Relaxed structures: In0.75Ga0.25As/In0.5Al0.375Ga0.125As on In0.5Al0.5As(001)

Each layer is strained to the substrate's lattice, and an alloy is one quasirandom cell.

Bulk In0.5Al0.375Ga0.125As, strained in its (001) plane (6 Al, 16 As, 2 Ga and 8 In atoms), relaxed in r2SCAN+rVV10:
32
Lattice="8.3099 0 0 0 8.3099 0 0 0 11.7181" pbc="T T T"
Ga 4.191 4.191 0.675
In 8.276 4.19 0.676
In 4.192 8.274 0.681
In 8.272 8.271 0.68
As 2.186 4.157 2.08
As 2.076 0.003 2.199
As 6.124 4.265 2.196
As 6.233 8.203 2.315
In 2.119 2.119 3.715
In 6.194 2.115 3.715
In 2.118 6.196 3.714
Al 6.195 6.197 3.714
As 8.205 6.122 5.125
As 0.001 2.183 5.239
As 4.267 6.23 5.244
As 4.156 2.075 5.358
Al 4.183 4.184 6.642
Ga 8.273 4.189 6.636
In 8.272 8.274 6.646
Al 4.186 8.276 6.652
As 2.075 4.265 7.949
As 6.226 4.158 8.06
As 2.183 8.202 8.058
As 6.117 0.001 8.17
In 2.112 2.114 9.469
Al 6.203 2.112 9.476
Al 2.106 6.198 9.463
Al 6.205 6.202 9.469
As 0.001 6.231 10.756
As 8.204 2.075 10.87
As 4.157 6.125 10.867
As 4.268 2.182 10.981

A superlattice of the two layers (7 Al, 48 As, 8 Ga and 33 In atoms), relaxed in r2SCAN:
96
Lattice="8.3099 0 0 0 8.3099 0 0 0 35.8338" pbc="T T T"
Ga 4.169 4.176 0.803
In 8.303 4.18 0.848
In 4.166 8.281 0.787
In 8.3 8.28 0.787
As 2.201 4.191 2.268
As 6.114 4.161 2.283
As 2.089 8.272 2.337
As 6.223 8.301 2.351
In 2.148 2.092 3.829
In 6.17 2.092 3.865
In 2.151 6.215 3.929
In 6.172 6.215 3.887
As 0.011 2.088 5.305
As 8.295 6.223 5.371
As 4.15 2.075 5.52
As 4.187 6.233 5.585
Ga 4.171 0.025 6.911
In 8.285 0.027 6.891
Ga 4.173 4.129 6.904
In 8.286 4.129 6.89
As 2.178 0.001 8.311
As 2.171 4.151 8.289
As 6.122 0.099 8.401
As 6.134 4.058 8.379
In 2.127 2.089 9.859
Ga 6.168 2.092 9.851
In 2.141 6.218 9.856
In 6.177 6.221 9.856
As 8.204 2.066 11.228
As 0.005 6.249 11.332
As 4.249 2.165 11.389
As 4.158 6.14 11.493
In 8.296 4.127 12.827
In 4.172 0.027 12.896
In 8.289 0.033 12.876
Ga 4.176 4.125 12.873
As 2.169 4.111 14.286
As 6.147 4.145 14.317
As 2.079 0.034 14.429
As 6.228 0.007 14.462
In 2.117 6.184 15.886
In 6.198 6.184 15.936
In 2.118 2.12 15.984
In 6.2 2.124 15.957
As 0.014 6.206 17.42
As 8.298 2.099 17.482
As 4.144 6.14 17.535
As 4.176 2.173 17.595
Ga 4.168 4.18 18.998
In 8.292 4.177 19.035
In 4.171 8.291 19.028
In 8.29 8.285 18.986
As 2.191 4.161 20.428
As 2.065 0.003 20.537
As 6.113 4.253 20.499
As 6.243 8.213 20.611
In 2.121 2.119 22.038
In 6.194 2.113 22.019
In 2.119 6.201 22.04
Al 6.195 6.199 21.997
As 8.196 6.122 23.413
As 8.307 2.185 23.537
As 4.28 6.233 23.535
As 4.163 2.075 23.658
Al 4.186 4.187 24.922
Ga 8.267 4.192 24.917
Al 4.189 8.276 24.93
In 8.268 8.273 24.925
As 2.074 4.268 26.211
As 6.226 4.16 26.329
As 2.184 8.203 26.318
As 6.115 0.002 26.436
In 2.112 2.114 27.719
Al 6.205 2.112 27.726
Al 2.107 6.201 27.712
Al 6.207 6.205 27.718
As 0.001 6.244 28.988
As 8.203 2.063 29.108
As 4.16 6.12 29.097
As 4.271 2.188 29.216
Ga 4.198 4.195 30.623
In 8.273 4.193 30.595
In 4.193 8.272 30.605
In 8.264 8.267 30.644
As 2.172 4.161 31.988
As 2.092 0.002 32.122
As 6.145 4.272 32.124
As 6.207 8.194 32.257
In 2.118 2.127 33.612
In 6.203 2.12 33.626
In 2.112 6.19 33.619
Al 6.2 6.189 33.654
As 8.22 6.199 35.035
As 0.012 2.1 35.129
As 4.246 6.125 35.139
As 4.154 2.179 35.23
